Relaxed structures: amorphous Al60Sr21Hf19 oxide

A learned potential made each cell by melting and quenching, and DFT then relaxed it at 0 K.

A cell of the glass, with its volume free (Al24Hf8O60Sr8), relaxed in r2SCAN+rVV10:
100
Lattice="10.949 0 0 0 10.949 0 0 0 10.949" pbc="T T T"
Al 6.528 1.826 0.122
O 7.406 3.423 0.105
Al 3.653 2.061 0.207
O 2.65 0.662 0.341
O 1.801 5.44 0.427
Al 3.464 10.133 0.457
O 8.007 1.108 0.878
O 2.461 3.143 0.891
O 5.79 7.305 0.908
O 2.122 8.994 0.873
Al 0.348 8.771 1.025
O 5.128 1.83 1.109
Sr 10.167 5.815 1.086
O 10.139 3.265 1.229
Al 7.08 8.474 1.251
O 10.295 10.194 1.266
Al 8.493 2.769 1.512
O 8.534 7.675 1.955
O 4.193 9.73 1.968
O 4.844 4.649 2.139
Hf 2.777 4.59 2.25
Al 5.252 6.336 2.265
Sr 1.311 1.247 2.423
O 3.462 6.718 2.386
O 0.603 7.712 2.417
O 6.823 9.635 2.552
Hf 2.693 8.539 2.952
O 7.987 2.57 3.161
O 8.729 5.202 3.199
O 1.076 5.04 3.266
Al 5.306 9.892 3.321
Sr 5.319 2.711 3.546
O 2.853 3.051 3.512
Sr 8.676 10.934 3.521
O 6.308 6.818 3.606
Al 0.691 6.596 3.771
O 2.113 10.258 3.786
Hf 8.406 7.034 3.864
O 4.371 8.587 4.226
O 5.105 0.371 4.332
O 10.651 1.15 4.32
Al 8.395 3.862 4.344
O 10.29 6.586 4.844
O 1.669 7.711 4.753
Al 5.699 7.656 5.044
O 9.276 8.743 4.961
Sr 0.892 3.307 5.087
O 6.798 4.135 5.109
O 6.514 9.259 5.277
Al 2.121 10.322 5.512
O 9.533 3.836 5.64
Al 10.907 8.138 5.649
O 1.775 1.048 5.907
O 7.527 6.964 5.909
Al 10.711 0.501 5.951
O 4.947 6.519 6.187
O 0.547 9.777 6.186
Hf 5.359 10.746 6.222
O 8.963 10.904 6.211
Hf 6.444 5.281 6.642
O 6.812 1.131 6.699
Hf 8.08 9.117 6.705
O 3.424 9.862 6.713
O 2.592 3.398 7.033
Sr 2.809 7.109 6.96
Al 2.727 1.681 7.216
O 0.472 7.253 7.159
Sr 9.715 5.547 7.289
O 4.43 1.282 7.366
Al 8.536 1.184 7.541
O 10.427 1.459 7.475
O 5.37 3.79 7.649
O 6.192 9.525 7.757
Al 6.009 2.115 7.966
O 9.221 8.2 7.99
Al 3.734 3.995 8.202
O 7.781 2.663 8.361
O 7.455 5.373 8.362
O 2.094 0.633 8.52
Al 3.085 10.082 8.531
Hf 0.122 8.484 8.788
O 2.195 8.603 8.838
O 8.172 10.824 8.761
O 2.991 5.385 8.944
Al 0.418 1.147 8.987
Al 7.94 4.072 9.428
Al 6.409 10.264 9.36
O 10.845 10.359 9.395
O 5.998 1.114 9.549
O 0.988 3.004 9.57
O 3.708 3.05 9.693
O 9.6 4.548 9.776
O 4.353 9.872 9.841
O 9.976 1.559 10.108
Al 2.226 4.128 10.254
Al 10.45 3.186 10.455
Sr 3.445 7.114 10.637
O 10.746 7.807 10.603
Hf 9.126 10.745 10.628
O 7.324 9.534 10.749

A cell of the glass, with its volume free (Al24Hf7O59Sr9), relaxed in r2SCAN+rVV10:
99
Lattice="10.9613 0 0 0 10.9613 0 0 0 10.9613" pbc="T T T"
O 9.087 3.22 0.04
Hf 0.29 3.21 0.125
Al 0.254 9.229 0.13
Al 8.384 10.898 0.209
O 4.15 0.481 0.265
O 5.1 4.99 0.546
O 1.601 10.205 0.606
Al 4.193 6.602 0.724
O 0.873 7.711 0.709
O 9.844 10.109 0.699
O 1.885 2.323 0.869
Al 5.715 3.373 0.92
O 0.682 4.917 1.012
Al 6.352 9.168 1.205
O 5.316 7.806 1.309
O 9.457 6.913 1.402
Al 8.576 2.617 1.635
O 8.103 0.918 1.726
Al 0.236 6.424 1.684
Al 4.451 0.647 1.942
O 2.949 6.404 1.894
Sr 7.051 6.162 1.963
O 4.879 2.37 2.133
O 7.16 3.543 2.13
Sr 0.739 0.666 2.287
O 10.184 2.718 2.301
O 7.781 9.143 2.34
O 5.734 10.47 2.307
Sr 2.857 4.161 2.529
Sr 2.284 8.456 2.801
O 3.246 0.082 3.144
Al 7.307 10.884 3.056
Hf 9.526 8.414 3.153
O 0.211 7.083 3.296
O 5.049 4.497 3.548
O 10.823 9.792 3.506
Al 6.051 3.047 3.59
Al 10.496 3.092 4.007
O 6.461 1.378 4.056
O 6.744 6.655 4.185
O 1.007 2.137 4.289
O 10.632 4.744 4.37
O 7.997 10.44 4.688
Al 5.829 5.372 4.847
O 9.244 7.638 4.937
O 2.572 4.446 4.995
Hf 3.67 0.071 5.1
O 9.331 2.311 5.064
O 6.821 3.87 5.189
Hf 10.827 6.432 5.328
O 1.868 7.266 5.255
Sr 10.48 0.11 5.524
Al 2.114 2.84 5.453
Al 6.8 0.474 5.558
O 3.553 1.888 5.637
O 2.12 10.053 5.786
O 5.4 10.39 5.817
Sr 6.928 8.184 5.931
O 4.899 5.977 6.204
Hf 2.925 5.808 6.373
Hf 8.175 3.106 6.459
Al 1.726 8.526 6.519
O 9.389 4.916 6.853
O 0.037 8.272 6.914
O 7.197 1.434 6.95
O 1.271 2.88 6.989
O 0.838 5.553 7.023
Al 10.924 4.041 7.575
O 2.813 7.697 7.632
O 10.445 10.72 7.881
O 9.763 2.634 7.958
O 7.173 6.611 8.043
O 8.236 9.019 8.004
O 3.2 4.699 8.061
Al 9.956 9.065 8.094
Al 8.476 5.5 8.272
Al 2.332 3.231 8.393
O 7.56 3.946 8.457
O 5.486 8.775 8.587
Al 10.085 1.129 8.827
Sr 5.345 5.171 8.895
Al 3.813 8.445 8.925
O 3.263 1.952 9.005
Al 7.063 8.164 8.996
Sr 5.528 0.387 9.095
O 3.032 10.007 9.116
O 0.879 3.949 9.256
O 9.622 5.858 9.529
Sr 1.327 6.403 9.461
O 8.522 1.024 9.721
Al 7.938 2.75 9.724
O 10.385 8.41 9.707
O 0.383 1.354 10.004
O 3.736 7.05 10.039
Hf 2.433 0.58 10.268
O 6.347 2.632 10.451
Al 9.249 7.201 10.595
O 7.551 7.532 10.568
O 6.9 10.083 10.767

A cell of the glass, with its volume free (Al24Hf8O60Sr8), relaxed in r2SCAN+rVV10:
100
Lattice="10.9485 0 0 0 10.9485 0 0 0 10.9485" pbc="T T T"
Hf 5.009 3.774 0.006
O 7.719 7.158 0.095
O 0.031 5.389 0.262
O 2.004 7.493 0.351
Al 0.44 6.961 0.839
O 10.155 8.234 0.776
O 8.004 10.246 0.789
Al 9.414 0.457 0.909
Sr 1.389 10.011 0.918
Al 2.341 2.126 0.974
O 5.079 5.494 1.075
O 5.416 7.975 1.067
O 4.95 10.673 1.1
O 8.399 1.842 1.205
O 0.743 2.916 1.298
Hf 6.523 0.864 1.436
O 3.785 2.998 1.514
Al 10.947 4.507 1.8
O 9.098 4.557 1.921
O 6.344 3.104 2.131
O 10.448 0.358 2.292
Al 8.1 3.188 2.29
O 2.079 1.051 2.378
O 0.37 6.468 2.589
Hf 4.692 6.788 2.582
Sr 8.599 6.899 2.648
Al 0.553 1.877 2.824
O 1.121 9.352 3.27
O 6.204 0.661 3.388
Hf 4.682 3.451 3.42
O 0.306 3.79 3.513
O 3.752 5.19 3.533
O 3.638 8.196 3.488
O 6.355 6.596 3.601
Sr 3.684 10.708 3.66
Al 0.509 7.776 3.795
O 8.717 2.805 3.874
Al 10.702 10.386 3.869
O 9.805 8.476 4.113
O 0.084 1.245 4.432
Al 9.805 4.074 4.507
O 3.46 2.297 4.551
O 8.947 10.792 4.56
O 9.493 5.707 4.891
O 6.169 9.023 4.941
Al 9.309 1.603 5.06
Al 3.223 7.843 5.13
Hf 6.893 10.862 5.131
O 5.684 3.55 5.156
Sr 1.986 4.713 5.223
O 1.532 7.213 5.207
Al 6.228 7.288 5.208
Al 9.433 9.269 5.747
O 0.146 9.973 5.73
O 4.588 7.021 5.915
O 10.1 3.097 5.987
O 5.197 0.397 6.086
O 2.866 9.271 6.112
O 7.886 1.514 6.153
Hf 4.625 2.343 6.334
O 7.348 6.703 6.415
Al 9.105 6.418 6.478
Sr 1.065 1.155 6.582
O 7.948 9.662 6.707
O 10.072 7.903 6.752
O 3.481 3.975 6.955
Hf 1.118 8.578 6.992
Sr 4.974 9.165 7.298
Al 10.248 3.794 7.648
Sr 5.558 5.211 7.596
O 9.916 0.62 7.73
Al 8.478 1.63 7.812
O 9.684 5.424 7.763
O 3.026 1.551 7.886
O 0.971 3.438 7.923
O 5.761 2.676 7.987
O 2.009 7.377 8.269
Al 2.638 3.278 8.361
Al 7.868 9.84 8.435
O 1.229 10.241 8.386
O 8.998 3.048 8.62
O 7.433 0.58 8.764
Al 10.543 10.625 9.038
O 4.739 0.022 9.087
Al 5.882 1.344 9.073
Al 2.902 0.2 9.162
O 6.608 9.041 9.323
O 9.298 9.31 9.301
O 4.603 7.285 9.687
O 3.487 3.856 9.763
Al 2.828 7.619 9.776
O 6.328 5.043 9.927
O 3.118 9.413 9.933
Sr 8.839 5 10.111
O 10.565 0.302 10.611
O 2.411 1.094 10.551
Hf 5.051 9.354 10.565
O 5.939 1.968 10.709
Al 5.964 6.602 10.811
Al 8.653 8.677 10.894

A cell of the glass, with its volume free (Al24Hf7O59Sr9), relaxed in r2SCAN+rVV10:
99
Lattice="10.8559 0 0 0 10.8559 0 0 0 10.8559" pbc="T T T"
O 8.86 4.207 0.088
Al 4.198 9.384 0.34
O 5.487 8.216 0.512
O 2.609 8.796 0.695
O 8.797 1.18 0.754
O 10.852 8.133 0.837
O 6.589 6.075 0.865
O 2.066 0.861 1.085
Al 8.365 5.72 1.134
Hf 1.972 6.824 1.27
O 4.664 10.779 1.332
Hf 3.877 1.853 1.646
Hf 9.504 2.86 1.58
O 2.989 3.632 1.626
Hf 1.208 9.923 1.606
O 3.843 6.263 1.757
O 7.203 10.113 1.898
Al 5.385 7.173 1.994
Al 8.664 0.082 2.12
O 0.832 5.476 2.219
O 8.816 7.053 2.408
O 5.654 2.404 2.513
O 10.081 9.965 2.479
O 0.3 2.676 2.639
Al 1.544 3.919 2.566
O 8.646 4.436 2.601
Al 10.221 8.101 2.582
Al 5.651 10.033 2.647
O 1.232 8.105 2.81
O 4.746 8.595 2.894
O 8.549 1.469 3.271
O 6.255 6.626 3.499
O 3.363 1.584 3.677
Sr 4.945 4.662 3.721
O 1.753 10.299 3.727
Al 7.888 7.11 3.953
Hf 6.706 1.73 4.104
O 2.156 4.154 4.232
O 5.692 10.822 4.183
Al 8.582 4.308 4.446
O 10.35 8.052 4.429
Sr 10.612 1.381 4.649
Al 1.238 8.747 4.577
O 7.022 3.595 4.718
O 7.807 8.7 4.702
Al 2.792 0.323 4.81
Al 2.933 2.779 4.899
Sr 0.394 5.772 4.853
O 8.539 5.949 5.109
O 2.374 7.559 5.185
Sr 5.159 8.28 5.176
O 10.007 3.667 5.26
O 4.349 3.249 5.71
O 1.929 1.626 5.771
Hf 9.373 9.208 5.89
O 0.555 9.64 6.022
O 3.749 10.397 6.035
O 6.422 1.362 6.113
O 9.028 0.34 6.186
O 4.419 5.884 6.258
Al 2.947 6.781 6.628
Al 5.225 0.197 6.691
Al 4.613 4.334 7.047
O 1.606 5.86 7.267
O 8.515 8.119 7.342
Sr 1.095 3.375 7.358
O 6.075 9.609 7.445
Al 6.384 2.29 7.598
O 6.22 4.011 7.745
Sr 8.025 5.784 7.675
O 3.545 8.02 7.683
Al 9.076 0.991 7.871
O 4.865 1.36 8.023
Sr 1.924 9.854 8.074
Al 7.689 9.379 8.239
O 10.006 2.377 8.366
O 3.514 3.797 8.362
Al 4.969 8.514 8.509
O 9.323 10.222 8.523
O 7.53 1.431 8.557
O 10.491 5.003 8.788
O 0.28 7.898 8.848
Al 0.903 6.241 8.867
O 6.082 7.194 8.924
Al 3.682 2.149 9.044
O 2.067 1.447 9.096
O 4.342 9.793 9.528
Al 9.969 3.602 9.672
Hf 9.847 8.733 10.038
O 7.614 9.163 9.971
O 1.994 6.091 10.261
Al 1.035 1.252 10.514
Sr 4.334 4.909 10.545
O 8.663 6.971 10.535
Al 6.904 7.519 10.494
Sr 6.583 0.638 10.627
O 4.51 2.32 10.59
O 0.303 10.459 10.576
O 0.119 2.728 10.836

A cell of the glass, with its volume free (Al24Hf8O60Sr8), relaxed in r2SCAN+rVV10:
100
Lattice="10.8433 0 0 0 10.8433 0 0 0 10.8433" pbc="T T T"
Hf 8.005 1.935 0.209
Sr 0.4 3.423 0.165
O 10.492 6.437 0.281
O 7.648 10.741 0.354
O 8.733 3.754 0.544
O 8.741 8.326 0.472
Al 1.898 9.791 0.535
Hf 6.216 7.102 0.702
O 0.322 9.086 0.728
Al 9.512 10.052 0.73
O 1.963 0.74 0.786
O 9.809 1.018 0.997
O 6.108 2.349 0.974
Al 6.387 9.852 1.173
Sr 2.097 6.639 1.44
Al 9.312 6.948 1.444
O 7.817 5.969 1.49
O 4.76 6.091 1.486
O 2.987 8.913 1.568
Al 8.434 4.251 2.237
O 2.067 3.158 2.289
O 6.458 8.431 2.265
Al 1.889 1.409 2.411
O 8.101 2.104 2.508
Al 6.312 1.742 2.59
O 10.1 4.64 2.635
O 9.166 9.996 2.626
O 6.079 10.814 2.671
Al 9.493 0.941 2.806
O 9.894 7.26 3.112
Al 3.281 9.553 3.133
O 3.084 0.424 3.222
O 0.34 1.321 3.262
O 7.545 4.5 3.734
O 1.543 5.694 3.824
Al 10.562 5.753 3.844
Sr 5.776 6.306 3.801
Al 9.139 8.716 3.825
Al 1.865 3.882 3.859
Al 6.312 9.392 3.855
O 5.619 2.43 3.991
O 4.629 8.812 4.123
O 2.146 8.804 4.286
O 7.563 8.238 4.476
O 9.224 0.907 4.666
O 0.502 3.431 4.935
Al 6.697 3.482 4.865
O 3.229 3.596 4.877
Al 10.829 1.712 5.062
Sr 3.854 1.23 5.341
O 9.966 8.977 5.338
O 3.668 6.481 5.371
Al 3.467 8.244 5.465
O 6.457 10.387 5.462
O 10.639 5.965 5.622
Al 1.806 6.281 5.577
O 1.245 0.641 5.656
Al 7.897 0.581 5.769
O 5.945 4.795 5.784
Hf 0.915 9.552 5.762
O 7.348 2.268 5.988
Hf 4.125 4.43 6.457
Sr 8.476 7.072 6.526
O 1.86 7.81 6.541
O 3.762 9.627 6.533
O 1.986 5.028 6.844
O 10.29 2.264 6.898
Hf 10.811 4.248 6.879
Al 5.475 9.716 6.907
O 4.555 2.643 7.204
O 8.805 4.469 7.346
O 8.6 0.397 7.385
O 6.026 8.083 7.404
O 0.91 9.881 7.741
Hf 8.252 2.569 7.766
O 5.746 0.119 8.062
O 4.21 5.366 8.277
Hf 10.557 0.589 8.425
Al 5.243 1.711 8.541
Al 5.103 6.958 8.492
Al 2.216 8.836 8.47
O 9.243 7.574 8.691
O 3.525 7.663 8.728
O 0.335 4.792 8.755
Hf 2.136 5.903 8.843
O 6.745 2.553 9.13
Sr 7.599 9.416 9.096
O 1.187 1.679 9.173
O 1.161 7.65 9.341
O 9.317 2.032 9.395
Sr 8.713 5.451 9.635
O 6.282 6.325 9.669
O 2.564 10.056 9.743
O 9.908 10.057 9.718
O 4.035 1.84 9.781
Al 2.572 0.982 9.941
Al 10.371 8.046 10.043
O 2.449 5.033 10.527
Sr 4.702 4.049 10.727
O 5.75 8.889 10.7

A cell of the glass, with its volume free (Al24Hf8O60Sr8), relaxed in r2SCAN+rVV10:
100
Lattice="10.8602 0 0 0 10.8602 0 0 0 10.8602" pbc="T T T"
O 7.494 1.062 -0.001
Al 7.47 7.372 0.049
Hf 1.693 5.701 0.098
O 2.79 7.508 0.139
Al 0.201 0.041 0.239
O 3.902 5.301 0.406
Hf 6.032 2.3 0.469
Al 4.623 6.949 0.494
O 1.497 1.183 0.663
O 7.502 3.686 0.855
O 6.348 6.311 0.899
Al 3.251 0.975 0.966
Al 9.208 4.136 1.061
Al 2.284 8.889 1.144
O 1.816 3.966 1.157
O 8.891 7.736 1.189
Al 8.546 9.452 1.285
O 3.587 10.126 1.259
O 9.78 10.623 1.375
O 9.995 2.743 1.71
Al 3.591 4.11 1.713
O 5.494 0.907 1.983
O 5.331 3.648 2.045
Al 6.754 4.99 2.069
O 0.361 6.138 2.172
O 4.584 7.825 2.156
O 3.219 2.307 2.252
Hf 0.976 2.484 2.306
O 8.606 5.306 2.276
Al 9.575 6.772 2.488
Hf 5.283 9.806 2.628
O 7.47 9.779 2.658
Sr 8.279 1.416 2.797
O 1.765 8.806 2.8
O 3.143 5.391 2.978
O 1.285 0.792 3.369
Al 1.389 5.417 3.43
Al 4.422 6.555 3.434
O 5.981 5.744 3.542
Al 2.215 10.188 3.703
Hf 4.629 2.024 3.787
O 0.929 3.751 3.84
O 9.125 7.706 3.924
O 3.953 10.601 3.876
Al 7.825 8.893 4.195
O 6.018 8.804 4.403
O 6.334 1.196 4.468
O 9.86 1.474 4.659
O 7.758 3.855 4.74
O 5.142 3.571 4.868
O 1.199 6.257 4.944
O 3.973 7.094 5.092
O 3.047 1.88 5.241
Al 6.469 5.001 5.204
Hf 0.88 1.209 5.403
O 1.728 10.168 5.401
O 8.496 9.837 5.502
Sr 9.989 4.19 5.629
Sr 0.136 8.37 5.624
Al 5.483 7.784 5.758
O 6.757 6.638 5.905
Al 9.007 0.598 5.973
Al 2.578 6.305 6.042
Hf 6.608 2.489 6.066
Sr 3.957 10.557 6.409
Al 2.807 3.093 6.545
O 3.191 4.778 6.529
O 1.038 2.765 6.679
O 10.532 0.271 6.804
O 8.352 1.94 6.903
O 6.401 4.273 7.004
O 5.47 1.335 7.187
O 2.069 7.372 7.309
O 5.378 8.655 7.252
Sr 8.034 7.864 7.551
O 9.667 5.443 7.668
O 3.343 2.412 8.093
O 10.682 8.883 8.12
Al 10.005 10.491 8.353
O 8.289 10.222 8.461
Sr 4.464 4.863 8.642
Sr 8.092 3.638 8.75
O 3.114 9.534 8.687
Al 4.789 1.615 8.81
Al 4.785 9.065 8.894
Hf 1.522 8.325 8.974
Sr 1.214 2.662 9.293
O 2.079 4.871 9.317
Al 9.887 5.948 9.313
O 5.496 10.673 9.279
O 5.897 2.933 9.427
O 10.573 0.694 9.57
O 8.256 6.615 9.58
Al 7.196 10.603 9.756
O 0.372 6.881 9.93
O 5.272 7.693 9.883
O 10.005 4.531 10.41
O 4.119 1.736 10.56
O 7.336 9.188 10.847
O 1.103 9.436 10.815
